Relaxed structures from a DFT study of the reaction ZrCl4 → ZrCl3* + Cl* (dissociative adsorption) on bare monoclinic HfO2(-111)

They can include metastable forms and reference structures, such as a clean host or a free molecule. Learned potentials proposed many of the starting structures, and made any amorphous part.

A slab (Cl4Hf36O72Zr), relaxed in r2SCAN+rVV10 with the first 36 atoms held:
113
Lattice="11.8704 0 0 -4.9449 11.0328 0 0 0 25" pbc="T T F"
O 7.925 3.174 6
O 2.319 6.852 6
O -3.286 10.529 6
O 10.59 0.415 6.448
O 4.985 4.093 6.448
O -0.62 7.771 6.448
O 4.385 0.5 6.553
O -1.22 4.177 6.553
O 5.045 7.855 6.553
O 8.164 0.628 6.949
Hf 9.442 2.306 6.904
O 2.559 4.306 6.949
Hf 3.837 5.984 6.904
O -3.046 7.983 6.949
Hf -1.768 9.662 6.904
O 1.771 1.988 7.136
O 8.036 5.665 7.136
O 2.431 9.343 7.136
Hf 3.791 2.556 7.16
Hf -1.815 6.234 7.16
Hf 4.451 9.911 7.16
Hf 6.25 0.095 7.445
Hf 0.579 0.316 7.425
Hf 0.645 3.773 7.445
Hf 6.844 3.994 7.425
Hf 6.91 7.45 7.445
Hf 1.239 7.671 7.425
O 5.826 2.099 7.943
O 0.221 5.776 7.943
O 6.486 9.454 7.943
O -0.571 2.208 8.154
O 5.695 5.886 8.154
O 0.089 9.564 8.154
O 8.513 3.061 8.492
O 2.908 6.738 8.492
O -2.697 10.416 8.492
O 3.728 2.889 9.129
O -1.867 6.57 9.128
O 4.397 10.254 9.131
O 6.635 0.178 9.497
O 1.037 3.863 9.5
O 7.293 7.535 9.502
O 0.23 0.263 9.734
O 6.491 3.946 9.729
O 0.882 7.609 9.733
Hf 5.493 2.026 10.033
Hf -0.115 5.694 10.044
Hf 6.129 9.387 10.049
O 4.216 0.424 10.213
O -1.394 4.106 10.179
O 4.876 7.778 10.214
Hf 0.356 9.593 10.246
Hf -0.275 2.249 10.271
Hf 5.982 5.92 10.288
Hf 8.532 3.534 10.505
Hf 2.939 7.17 10.477
Hf -2.677 10.885 10.495
O 9.662 1.683 10.576
O 4.034 5.349 10.552
O -1.574 9.014 10.556
Hf 8.393 0.121 10.745
Hf -2.845 7.422 10.736
Hf 2.758 3.762 10.762
O 8.023 5.513 11.046
O 2.427 9.184 10.994
O 1.775 1.824 11.053
O 7.231 1.93 11.272
O 1.629 5.604 11.314
O -3.991 9.274 11.293
O 4.508 2.916 11.61
O -1.13 6.517 11.636
O 5.17 10.25 11.651
O -0.214 2.802 12.255
O 6 6.342 12.319
O 0.38 10.005 12.284
O 8.795 3.572 12.627
O 3.26 7.293 12.629
O -2.336 10.88 12.619
O 8.019 0 12.816
O -3.187 7.349 12.839
O 2.415 3.684 12.856
Hf 2.103 9.052 13.083
Hf 1.419 1.81 13.348
Hf 7.691 5.409 13.333
Hf -3.63 9.329 13.341
Hf 7.617 1.98 13.411
Hf 2.042 5.714 13.43
O 0.825 7.516 13.386
O 0.254 0.108 13.563
O 5.637 1.359 13.592
Hf 4.48 3.172 13.58
Hf -1.142 6.903 13.597
O 6.49 3.728 13.688
Hf 5.176 10.649 13.668
Hf -1.167 3.498 13.849
O 6.301 8.808 13.828
Hf -0.59 10.819 13.816
O 0.133 5.203 13.905
O 9.621 1.624 14.037
Hf 5.103 7.054 13.96
O 4.01 5.174 14.064
O -1.718 8.949 14.238
O 3.273 1.63 14.325
O -2.319 5.344 14.296
O 3.767 9.176 14.375
O 0.343 2.61 14.757
O 6.644 6.239 14.798
O 1.16 9.905 14.829
Cl 2.68 7.048 15.86
Cl 7.35 1.354 16.048
Zr 2.716 9.849 16.077
Cl 5.159 10.558 16.404
Cl 2.047 9.426 18.292

A slab (Cl4Hf36O72Zr), relaxed in r2SCAN+rVV10 with the first 36 atoms held:
113
Lattice="11.8704 0 0 -4.9449 11.0328 0 0 0 25" pbc="T T F"
O 7.925 3.174 6
O 2.319 6.852 6
O -3.286 10.529 6
O 10.59 0.415 6.448
O 4.985 4.093 6.448
O -0.62 7.771 6.448
O 4.385 0.5 6.553
O -1.22 4.177 6.553
O 5.045 7.855 6.553
O 8.164 0.628 6.949
Hf 9.442 2.306 6.904
O 2.559 4.306 6.949
Hf 3.837 5.984 6.904
O -3.046 7.983 6.949
Hf -1.768 9.662 6.904
O 1.771 1.988 7.136
O 8.036 5.665 7.136
O 2.431 9.343 7.136
Hf 3.791 2.556 7.16
Hf -1.815 6.234 7.16
Hf 4.451 9.911 7.16
Hf 6.25 0.095 7.445
Hf 0.579 0.316 7.425
Hf 0.645 3.773 7.445
Hf 6.844 3.994 7.425
Hf 6.91 7.45 7.445
Hf 1.239 7.671 7.425
O 5.826 2.099 7.943
O 0.221 5.776 7.943
O 6.486 9.454 7.943
O -0.571 2.208 8.154
O 5.695 5.886 8.154
O 0.089 9.564 8.154
O 8.513 3.061 8.492
O 2.908 6.738 8.492
O -2.697 10.416 8.492
O 3.735 2.899 9.13
O -1.863 6.564 9.126
O 4.39 10.25 9.132
O 6.64 0.184 9.502
O 1.035 3.861 9.502
O 7.295 7.531 9.497
O 0.224 0.267 9.732
O 6.492 3.946 9.74
O 0.89 7.616 9.732
Hf -0.114 5.693 10.031
Hf 6.141 9.387 10.027
Hf 5.488 2.028 10.053
O 4.215 0.428 10.187
O -1.394 4.106 10.2
O 4.875 7.784 10.203
Hf -0.283 2.247 10.278
Hf 5.966 5.928 10.299
Hf 0.38 9.599 10.267
Hf 8.534 3.496 10.48
Hf 2.933 7.219 10.494
Hf -2.671 10.896 10.496
O 9.645 1.668 10.565
O 4.037 5.354 10.585
O -1.564 9.024 10.552
Hf -2.825 7.455 10.713
Hf 8.357 0.093 10.764
Hf 2.782 3.743 10.754
O 1.756 1.835 11.049
O 8.049 5.499 11.023
O 2.426 9.194 11.044
O 7.221 1.932 11.304
O 1.627 5.602 11.291
O -3.995 9.268 11.266
O 4.493 2.866 11.64
O -1.077 6.568 11.629
O 5.171 10.242 11.638
O -0.262 2.743 12.284
O 6.041 6.411 12.324
O 0.39 10.067 12.27
O 8.806 3.573 12.629
O 3.265 7.263 12.631
O -2.383 10.878 12.588
O 8.008 0.03 12.845
O -3.171 7.345 12.794
O 2.419 3.666 12.857
Hf 7.782 5.397 13.156
Hf 1.402 1.759 13.334
Hf 2.021 5.673 13.326
Hf 2.059 9.168 13.338
Hf -3.595 9.331 13.321
Hf 7.616 2.025 13.446
O 0.236 0.077 13.616
O 6.425 3.866 13.576
Hf -1.109 6.913 13.595
O 0.907 7.467 13.59
Hf 5.144 10.588 13.598
Hf 4.433 3.191 13.657
O 5.691 1.467 13.795
Hf -1.168 3.462 13.903
O 0.126 5.156 13.867
Hf 4.991 7.217 13.891
O 6.38 8.771 13.882
Hf -0.543 10.824 13.859
O 9.597 1.537 14.098
O 3.954 5.275 14.112
O -2.308 5.383 14.249
O -1.732 8.932 14.209
O 3.235 1.596 14.274
O 3.931 9.064 14.271
O 0.347 2.586 14.776
O 6.778 6.197 14.821
O 0.981 9.959 14.765
Cl 7.987 3.144 15.959
Zr 6.258 5.058 16.273
Cl 4.567 3.292 16.413
Cl 4.553 6.939 16.534
Cl 7.335 5.642 18.261

A slab (Cl4Hf36O72Zr), relaxed in r2SCAN+rVV10 with the first 36 atoms held:
113
Lattice="11.8704 0 0 -4.9449 11.0328 0 0 0 25" pbc="T T F"
O 7.924 3.174 6
O 2.319 6.852 6
O -3.286 10.529 6
O 10.59 0.416 6.448
O 4.985 4.093 6.448
O -0.62 7.771 6.448
O 4.385 0.5 6.553
O -1.22 4.177 6.553
O 5.045 7.855 6.553
O 8.164 0.628 6.949
Hf 9.442 2.306 6.904
O 2.559 4.306 6.949
Hf 3.837 5.984 6.904
O -3.046 7.983 6.949
Hf -1.768 9.662 6.904
O 1.771 1.988 7.136
O 8.036 5.665 7.136
O 2.431 9.343 7.136
Hf 3.79 2.556 7.16
Hf -1.815 6.234 7.16
Hf 4.451 9.911 7.16
Hf 6.25 0.095 7.445
Hf 0.579 0.316 7.425
Hf 0.645 3.773 7.445
Hf 6.844 3.994 7.425
Hf 6.91 7.45 7.445
Hf 1.239 7.671 7.425
O 5.826 2.098 7.943
O 0.221 5.776 7.943
O 6.486 9.454 7.943
O -0.571 2.208 8.154
O 5.695 5.886 8.154
O 0.09 9.564 8.154
O 8.513 3.06 8.492
O 2.908 6.738 8.492
O -2.697 10.416 8.492
O 3.728 2.889 9.129
O -1.867 6.57 9.129
O 4.397 10.254 9.131
O 6.635 0.178 9.497
O 1.038 3.863 9.5
O 7.293 7.535 9.502
O 0.231 0.263 9.735
O 6.491 3.946 9.729
O 0.883 7.609 9.733
Hf 5.493 2.026 10.033
Hf -0.114 5.694 10.045
Hf 6.13 9.387 10.049
O 4.216 0.424 10.214
O -1.393 4.106 10.179
O 4.877 7.778 10.214
Hf 0.356 9.593 10.247
Hf -0.274 2.249 10.271
Hf 5.982 5.92 10.288
Hf 8.533 3.534 10.505
Hf 2.94 7.169 10.477
Hf -2.677 10.885 10.496
O 9.663 1.683 10.576
O 4.035 5.348 10.552
O -1.574 9.013 10.556
Hf 8.394 0.122 10.744
Hf -2.844 7.422 10.736
Hf 2.758 3.762 10.763
O 8.024 5.513 11.046
O 2.427 9.184 10.993
O 1.775 1.824 11.053
O 7.231 1.93 11.271
O 1.629 5.603 11.314
O -3.991 9.274 11.294
O 4.509 2.917 11.61
O -1.129 6.517 11.636
O 5.17 10.249 11.652
O -0.213 2.801 12.255
O 6.001 6.342 12.319
O 0.378 10.004 12.284
O 8.796 3.571 12.627
O 3.261 7.292 12.629
O -2.336 10.88 12.621
O 8.019 0.001 12.814
O -3.186 7.349 12.839
O 2.416 3.683 12.857
Hf 2.104 9.052 13.081
Hf 1.42 1.809 13.349
Hf 7.692 5.408 13.333
Hf -3.63 9.329 13.342
Hf 7.617 1.98 13.409
Hf 2.043 5.714 13.431
O 0.826 7.516 13.387
O 0.254 0.108 13.565
O 5.636 1.359 13.59
Hf 4.481 3.172 13.58
Hf -1.141 6.903 13.597
O 6.491 3.729 13.687
Hf 5.175 10.648 13.668
Hf -1.166 3.497 13.85
O 6.301 8.808 13.83
Hf -0.589 10.818 13.819
O 0.134 5.203 13.906
O 9.623 1.622 14.037
Hf 5.103 7.053 13.96
O 4.011 5.174 14.064
O -1.718 8.949 14.239
O 3.274 1.629 14.326
O -2.318 5.344 14.296
O 3.765 9.178 14.374
O 0.344 2.61 14.758
O 6.645 6.238 14.797
O 1.16 9.906 14.824
Cl 2.684 7.049 15.862
Cl 7.35 1.359 16.045
Zr 2.707 9.853 16.076
Cl 5.149 10.551 16.416
Cl 1.936 9.447 18.26

A slab (Cl4Hf36O72Zr), relaxed in r2SCAN+rVV10 with the first 36 atoms held:
113
Lattice="11.8704 0 0 -4.9449 11.0328 0 0 0 25" pbc="T T F"
O 7.925 3.174 6
O 2.319 6.852 6
O -3.286 10.529 6
O 10.59 0.415 6.448
O 4.985 4.093 6.448
O -0.62 7.771 6.448
O 4.385 0.5 6.553
O -1.22 4.177 6.553
O 5.045 7.855 6.553
O 8.164 0.628 6.949
Hf 9.442 2.306 6.904
O 2.559 4.306 6.949
Hf 3.837 5.984 6.904
O -3.046 7.983 6.949
Hf -1.768 9.662 6.904
O 1.771 1.988 7.136
O 8.036 5.665 7.136
O 2.431 9.343 7.136
Hf 3.791 2.556 7.16
Hf -1.815 6.234 7.16
Hf 4.451 9.911 7.16
Hf 6.25 0.095 7.445
Hf 0.579 0.316 7.425
Hf 0.645 3.773 7.445
Hf 6.844 3.994 7.425
Hf 6.91 7.45 7.445
Hf 1.239 7.671 7.425
O 5.826 2.099 7.943
O 0.221 5.776 7.943
O 6.486 9.454 7.943
O -0.571 2.208 8.154
O 5.695 5.886 8.154
O 0.089 9.564 8.154
O 8.513 3.061 8.492
O 2.908 6.738 8.492
O -2.697 10.416 8.492
O 3.729 2.912 9.143
O -1.862 6.578 9.108
O 4.393 10.259 9.133
O 6.646 0.178 9.507
O 1.042 3.847 9.5
O 7.287 7.531 9.486
O 0.242 0.291 9.735
O 6.495 3.941 9.733
O 0.891 7.615 9.737
Hf -0.098 5.687 10.037
Hf 6.134 9.385 10.022
Hf 5.479 2.032 10.052
O 4.215 0.435 10.167
O -1.397 4.101 10.171
O 4.872 7.786 10.22
Hf -0.283 2.26 10.278
Hf 5.97 5.926 10.265
Hf 0.391 9.591 10.274
Hf 8.539 3.501 10.473
Hf 2.916 7.183 10.519
Hf -2.664 10.918 10.491
O 9.646 1.671 10.579
O 4.052 5.349 10.56
O -1.553 9.031 10.568
Hf -2.825 7.463 10.676
Hf 8.356 0.085 10.767
Hf 2.778 3.783 10.797
O 8.039 5.503 11.014
O 1.764 1.873 11.111
O 2.461 9.167 11.07
O -3.995 9.282 11.242
O 7.225 1.934 11.316
O 1.616 5.581 11.286
O -1.162 6.51 11.584
O 5.189 10.262 11.631
O 4.51 2.884 11.656
O 0.443 10.146 12.244
O -0.262 2.795 12.288
O 6.051 6.415 12.292
O 8.802 3.587 12.623
O -2.366 10.867 12.554
O 3.321 7.12 12.668
O -3.178 7.373 12.77
O 8.027 0.018 12.858
O 2.522 3.809 12.974
Hf 7.803 5.437 13.152
O 0.809 7.528 13.181
Hf 1.378 1.803 13.34
Hf -3.58 9.361 13.292
Hf 7.65 2.014 13.433
Hf 2.073 9.143 13.359
Hf 1.939 5.758 13.507
Hf -1.145 6.96 13.53
O 0.258 0.119 13.624
Hf 5.156 10.602 13.586
Hf 4.459 3.121 13.678
O 6.498 3.849 13.718
O 5.718 1.445 13.772
O 0.058 5.22 13.828
Hf 5.066 7.222 13.831
O 6.398 8.812 13.837
Hf -0.536 10.808 13.824
Hf -1.195 3.502 13.903
O 9.599 1.565 14.106
O 3.226 1.564 14.206
O -2.33 5.413 14.237
O -1.727 8.948 14.182
O 3.982 9.059 14.235
O 4.436 5.192 14.456
O 0.343 2.66 14.773
O 6.792 6.31 14.796
O 0.964 9.908 14.752
Cl 2.308 6.791 15.698
Zr 6.012 4.821 15.834
Cl 8.023 3.258 16.081
Cl 4.588 2.878 16.384
Cl 5.628 6.089 17.784

A slab (Cl4Hf36O72Zr), relaxed in r2SCAN+rVV10 with the first 36 atoms held:
113
Lattice="11.8704 0 0 -4.9449 11.0328 0 0 0 25" pbc="T T F"
O 7.925 3.174 6
O 2.319 6.852 6
O -3.286 10.529 6
O 10.59 0.415 6.448
O 4.985 4.093 6.448
O -0.62 7.771 6.448
O 4.385 0.5 6.553
O -1.22 4.177 6.553
O 5.045 7.855 6.553
O 8.164 0.628 6.949
Hf 9.442 2.306 6.904
O 2.559 4.306 6.949
Hf 3.837 5.984 6.904
O -3.046 7.983 6.949
Hf -1.768 9.662 6.904
O 1.771 1.988 7.136
O 8.036 5.665 7.136
O 2.431 9.343 7.136
Hf 3.791 2.556 7.16
Hf -1.815 6.234 7.16
Hf 4.451 9.911 7.16
Hf 6.25 0.095 7.445
Hf 0.579 0.316 7.425
Hf 0.645 3.773 7.445
Hf 6.844 3.994 7.425
Hf 6.91 7.45 7.445
Hf 1.239 7.671 7.425
O 5.826 2.099 7.943
O 0.221 5.776 7.943
O 6.486 9.454 7.943
O -0.571 2.208 8.154
O 5.695 5.886 8.154
O 0.089 9.564 8.154
O 8.513 3.061 8.492
O 2.908 6.738 8.492
O -2.697 10.416 8.492
O 3.732 2.867 9.126
O -1.872 6.563 9.128
O 4.394 10.252 9.135
O 6.635 0.179 9.505
O 1.031 3.862 9.495
O 7.294 7.533 9.501
O 0.229 0.258 9.739
O 6.49 3.931 9.728
O 0.884 7.622 9.732
Hf 5.501 2.015 10.038
Hf -0.125 5.702 10.031
Hf 6.135 9.388 10.046
O -1.397 4.109 10.193
O 4.885 7.777 10.213
O 4.221 0.422 10.259
Hf -0.276 2.242 10.266
Hf 5.984 5.907 10.268
Hf 0.35 9.603 10.301
Hf 8.535 3.521 10.505
O 4.028 5.355 10.538
Hf 2.942 7.197 10.465
O -1.59 9.017 10.54
Hf -2.674 10.876 10.511
O 9.659 1.673 10.574
Hf 2.769 3.758 10.727
Hf -2.847 7.424 10.738
Hf 8.393 0.098 10.764
O 1.78 1.822 11.041
O 8.024 5.5 11.029
O 2.425 9.195 11.01
O 7.231 1.902 11.295
O 1.623 5.622 11.273
O -3.99 9.271 11.297
O 4.53 2.943 11.601
O -1.094 6.569 11.637
O 5.163 10.23 11.652
O -0.222 2.779 12.244
O 5.972 6.284 12.303
O 0.341 9.895 12.356
O 8.775 3.567 12.63
O 3.234 7.299 12.61
O -2.367 10.891 12.679
O 2.432 3.704 12.799
O -3.243 7.31 12.81
O 3.092 10.985 12.876
Hf 2.058 9.046 13.124
Hf 1.407 1.797 13.319
Hf 7.702 5.397 13.324
Hf 2.004 5.684 13.33
Hf -3.619 9.31 13.344
Hf 7.589 1.976 13.414
O 0.223 0.098 13.533
O 5.609 1.38 13.617
Hf 4.468 3.209 13.571
Hf -1.145 6.887 13.609
O 6.477 3.737 13.7
O 0.893 7.464 13.687
Hf 5.186 10.629 13.671
Hf -1.176 3.473 13.843
O 0.12 5.145 13.828
O 6.271 8.799 13.816
Hf 5.119 7.049 13.908
O 9.597 1.608 14.02
Hf -0.65 10.87 14.016
O -1.73 8.838 14.117
O 3.247 1.748 14.243
O 3.862 5.292 14.219
O -2.323 5.339 14.304
O 3.71 9.026 14.544
O 0.327 2.587 14.742
O 6.63 6.232 14.779
O 1.261 9.993 14.817
Zr 2.767 10.074 16.046
Cl 7.362 1.531 16.117
Cl 5.231 10.696 16.344
Cl -1.195 10.792 16.378
Cl 2.277 8.654 17.835

A slab (Cl4Hf36O72Zr), relaxed in r2SCAN+rVV10 with the first 36 atoms held:
113
Lattice="11.8704 0 0 -4.9449 11.0328 0 0 0 25" pbc="T T F"
O 7.925 3.174 6
O 2.319 6.852 6
O -3.286 10.529 6
O 10.59 0.415 6.448
O 4.985 4.093 6.448
O -0.62 7.771 6.448
O 4.385 0.5 6.553
O -1.22 4.177 6.553
O 5.045 7.855 6.553
O 8.164 0.628 6.949
Hf 9.442 2.306 6.904
O 2.559 4.306 6.949
Hf 3.837 5.984 6.904
O -3.046 7.983 6.949
Hf -1.768 9.662 6.904
O 1.771 1.988 7.136
O 8.036 5.665 7.136
O 2.431 9.343 7.136
Hf 3.791 2.556 7.16
Hf -1.815 6.234 7.16
Hf 4.451 9.911 7.16
Hf 6.25 0.095 7.445
Hf 0.579 0.316 7.425
Hf 0.645 3.773 7.445
Hf 6.844 3.994 7.425
Hf 6.91 7.45 7.445
Hf 1.239 7.671 7.425
O 5.826 2.099 7.943
O 0.221 5.776 7.943
O 6.486 9.454 7.943
O -0.571 2.208 8.154
O 5.695 5.886 8.154
O 0.089 9.564 8.154
O 8.513 3.061 8.492
O 2.908 6.738 8.492
O -2.697 10.416 8.492
O 3.731 2.877 9.131
O -1.867 6.581 9.122
O 4.404 10.258 9.133
O 6.635 0.185 9.503
O 1.04 3.859 9.497
O 7.292 7.545 9.499
O 0.228 0.26 9.741
O 6.488 3.935 9.729
O 0.88 7.624 9.741
Hf 5.489 2.024 10.025
Hf -0.115 5.705 10.034
Hf 6.137 9.384 10.053
O 4.213 0.425 10.232
O -1.39 4.108 10.161
O 4.873 7.78 10.193
Hf -0.275 2.246 10.269
Hf 5.981 5.917 10.267
Hf 0.351 9.616 10.306
Hf 8.547 3.547 10.489
O 4.036 5.343 10.55
Hf 2.935 7.178 10.47
Hf -2.676 10.884 10.514
O 9.659 1.676 10.58
O -1.576 9.027 10.579
Hf 8.407 0.096 10.743
Hf -2.847 7.43 10.732
Hf 2.76 3.761 10.753
O 8.025 5.516 11.01
O 2.432 9.192 10.991
O 1.77 1.827 11.051
O 7.23 1.908 11.275
O 1.618 5.607 11.289
O -3.989 9.284 11.3
O 4.527 2.9 11.625
O -1.128 6.529 11.621
O 5.164 10.217 11.673
O -0.241 2.784 12.255
O 6.011 6.375 12.278
O 0.401 10.031 12.365
O 8.818 3.592 12.587
O 3.239 7.268 12.594
O -2.369 10.913 12.687
O 2.407 3.712 12.82
O -3.226 7.335 12.81
O 3.109 11.003 12.846
Hf 2.098 9.061 13.083
Hf 1.396 1.807 13.329
Hf 7.609 1.995 13.313
Hf 7.707 5.432 13.316
Hf 2.015 5.699 13.386
Hf -3.612 9.334 13.35
O 0.848 7.508 13.453
O 0.195 0.119 13.559
Hf 4.492 3.232 13.585
O 6.508 3.757 13.624
Hf -1.149 6.905 13.583
Hf 5.145 10.611 13.706
O 5.72 1.406 13.883
Hf -1.186 3.498 13.856
O 0.121 5.18 13.876
Hf 5.113 7.074 13.894
O 6.316 8.831 13.883
Hf -0.64 10.894 14.031
O 9.5 1.659 14.122
O 3.971 5.224 14.105
O -1.698 8.863 14.101
O 3.271 1.742 14.214
O -2.329 5.348 14.301
O 3.826 8.952 14.39
O 0.316 2.6 14.753
O 6.632 6.24 14.767
O 1.356 9.892 14.901
Cl 2.453 6.868 16.14
Zr 2.674 9.332 16.172
Cl -1.217 10.771 16.367
Cl 4.723 10.759 16.423
Cl 1.937 9.761 18.365

A slab (Cl4Hf36O72Zr), relaxed in r2SCAN+rVV10 with the first 36 atoms held:
113
Lattice="11.8704 0 0 -4.9449 11.0328 0 0 0 25" pbc="T T F"
O 7.924 3.174 6
O 2.319 6.852 6
O -3.286 10.529 6
O 10.59 0.416 6.448
O 4.985 4.093 6.448
O -0.62 7.771 6.448
O 4.385 0.5 6.553
O -1.22 4.177 6.553
O 5.045 7.855 6.553
O 8.164 0.628 6.949
Hf 9.442 2.306 6.904
O 2.559 4.306 6.949
Hf 3.837 5.984 6.904
O -3.046 7.983 6.949
Hf -1.768 9.662 6.904
O 1.771 1.988 7.136
O 8.036 5.665 7.136
O 2.431 9.343 7.136
Hf 3.79 2.556 7.16
Hf -1.815 6.234 7.16
Hf 4.451 9.911 7.16
Hf 6.25 0.095 7.445
Hf 0.579 0.316 7.425
Hf 0.645 3.773 7.445
Hf 6.844 3.994 7.425
Hf 6.91 7.45 7.445
Hf 1.239 7.671 7.425
O 5.826 2.098 7.943
O 0.221 5.776 7.943
O 6.486 9.454 7.943
O -0.571 2.208 8.154
O 5.695 5.886 8.154
O 0.09 9.564 8.154
O 8.513 3.06 8.492
O 2.908 6.738 8.492
O -2.697 10.416 8.492
O 3.733 2.903 9.133
O -1.876 6.59 9.144
O 4.403 10.255 9.108
O 6.626 0.176 9.486
O 1.041 3.856 9.507
O 7.308 7.524 9.5
O 0.231 0.26 9.737
O 6.507 3.968 9.735
O 0.89 7.619 9.733
Hf 5.474 2.029 10.022
Hf 6.168 9.365 10.037
Hf -0.127 5.71 10.052
O 4.212 0.431 10.22
O -1.39 4.113 10.167
O 4.869 7.778 10.174
Hf -0.269 2.236 10.274
Hf 5.983 5.937 10.279
Hf 0.365 9.603 10.265
Hf 8.545 3.563 10.491
Hf 2.934 7.179 10.474
Hf -2.689 10.86 10.52
O 9.657 1.677 10.567
O 4.04 5.348 10.578
O -1.552 9.026 10.561
Hf 8.385 0.109 10.676
Hf 2.752 3.762 10.766
Hf -2.827 7.46 10.798
O 2.435 9.18 11.014
O 1.8 1.812 11.07
O 8.03 5.551 11.111
O 7.215 1.927 11.242
O 1.62 5.611 11.316
O -3.989 9.258 11.285
O 4.529 2.906 11.632
O 5.104 10.191 11.583
O -1.094 6.562 11.657
O -0.218 2.79 12.243
O 6.001 6.465 12.29
O 0.446 10.091 12.291
O 8.843 3.513 12.555
O 3.197 7.263 12.623
O -2.287 10.798 12.67
O 8.032 0.018 12.77
O 2.421 3.694 12.857
O -3.083 7.485 12.974
O 0.15 0.172 13.189
Hf 2.199 9.114 13.153
Hf 7.629 2.006 13.293
Hf 7.643 5.479 13.342
Hf 1.412 1.788 13.355
Hf 2.042 5.691 13.43
Hf -3.665 9.435 13.513
Hf 5.121 10.636 13.529
Hf 4.494 3.245 13.588
O 6.522 3.796 13.628
Hf -1.147 6.8 13.68
O 0.895 7.526 13.724
O 5.737 1.456 13.837
Hf -1.197 3.452 13.825
O 0.113 5.123 13.774
O 6.321 8.893 13.817
Hf -0.538 10.898 13.829
Hf 5.07 7.179 13.904
O 3.989 5.241 14.111
O 9.483 1.593 14.183
O 3.32 1.702 14.238
O 9.492 5.241 14.207
O 3.937 9.09 14.237
O -1.169 8.874 14.452
O 0.303 2.55 14.751
O 6.608 6.337 14.774
O 1.187 9.988 14.795
Cl -3.312 10.442 15.713
Zr 0.411 8.502 15.836
Cl 2.424 6.955 16.097
Cl -1.019 6.561 16.385
Cl 0.023 9.773 17.784
